Relaxed structures from a DFT study of the aqueous cleavage of the Si-Ge bond of SiH2(OH)-Ge(GeH3)3 (a cluster model of SiGe) by water; 3 further explicit waters

They can include metastable forms and fragments. Learned potentials proposed many of the starting structures.

The reactants' complex (4 Ge, 20 H, 5 O and 1 Si atoms, singlet), relaxed in B3LYP-D4 in a continuum of water:
30
pbc="F F F"
O -2.053 0.316 1.199
Si -1.071 1.654 1.329
Ge 0.946 1.411 0.074
Ge 2.455 3.259 0.597
Ge 0.488 1.447 -2.328
Ge 2.07 -0.678 0.65
O -1.026 -3.796 0.354
O -2.78 -0.389 -1.371
O -0.901 -2.296 -1.915
O -1.132 -1.914 2.303
H -1.71 -0.535 1.605
H -1.871 2.792 0.811
H -0.746 1.909 2.76
H 3.76 3.125 -0.217
H 2.824 3.274 2.096
H 1.812 4.619 0.248
H 1.42 2.447 -3.047
H -0.97 1.874 -2.611
H 0.71 0.056 -2.96
H 1.477 -1.863 -0.138
H 3.577 -0.591 0.32
H 1.931 -0.987 2.158
H -0.939 -3.283 -0.492
H -0.225 -4.34 0.403
H -2.565 -0.12 -0.445
H -2.579 0.395 -1.906
H -0.053 -1.826 -1.936
H -1.574 -1.585 -1.752
H -0.223 -1.755 2.603
H -1.052 -2.619 1.607

The products' complex (4 Ge, 20 H, 5 O and 1 Si atoms, singlet), relaxed in B3LYP-D4 in a continuum of water:
30
pbc="F F F"
O 0.619 2.733 0.473
Si 0.226 2.529 2.065
Ge 0.079 -1.377 -0.624
Ge -1.992 -2.657 -0.72
Ge 1.576 -2.065 -2.42
Ge 1.177 -1.704 1.528
O -2.899 1.048 0.737
O -0.726 1.22 2.329
O 2.701 1.33 -0.502
O -1.623 2.553 -1.198
H 1.359 2.188 0.089
H 1.443 2.316 2.88
H -0.479 3.776 2.44
H -2.638 -2.573 -2.12
H -3.018 -2.125 0.308
H -1.732 -4.144 -0.4
H 2.056 -3.515 -2.2
H 0.875 -1.996 -3.794
H 2.825 -1.156 -2.48
H 0.159 -1.821 2.68
H 2.149 -0.551 1.858
H 1.997 -3.014 1.487
H -0.265 0.112 -0.825
H -3.001 0.131 0.439
H -1.557 1.123 1.786
H -2.528 1.535 -0.039
H 2.476 0.812 -1.292
H -0.781 2.642 -0.694
H -1.395 1.993 -1.956
H 2.918 0.659 0.166

An intermediate (4 Ge, 20 H, 5 O and 1 Si atoms, singlet), relaxed in B3LYP-D4 in a continuum of water:
30
pbc="F F F"
O -1.444 -2.257 0.351
Si -0.907 -2.813 -1.113
Ge 0.788 1.241 0.677
Ge 2.147 3.011 1.768
Ge 2.634 0.431 -0.771
Ge 1.155 -0.429 2.474
O -0.282 -1.613 -2.066
O -2.184 1.487 -0.635
O -1.791 0.501 -2.951
O -3.439 -0.381 0.559
H -0.784 -2.079 1.048
H -2.107 -3.292 -1.817
H 0.126 -3.847 -0.891
H 2.417 4.223 0.829
H 1.439 3.629 3.009
H 3.557 2.595 2.287
H 3.019 1.434 -1.898
H 3.981 0.068 -0.08
H 2.276 -0.874 -1.558
H 0.59 -1.846 2.124
H 2.628 -0.727 2.887
H 0.431 -0.071 3.804
H 0.627 -1.298 -1.887
H -1.203 -0.264 -2.738
H -2.724 0.762 -0.129
H -1.258 1.493 -0.2
H -1.273 1.077 -3.536
H -2.035 1.134 -1.598
H -2.768 -1.106 0.56
H -3.618 -0.187 1.493
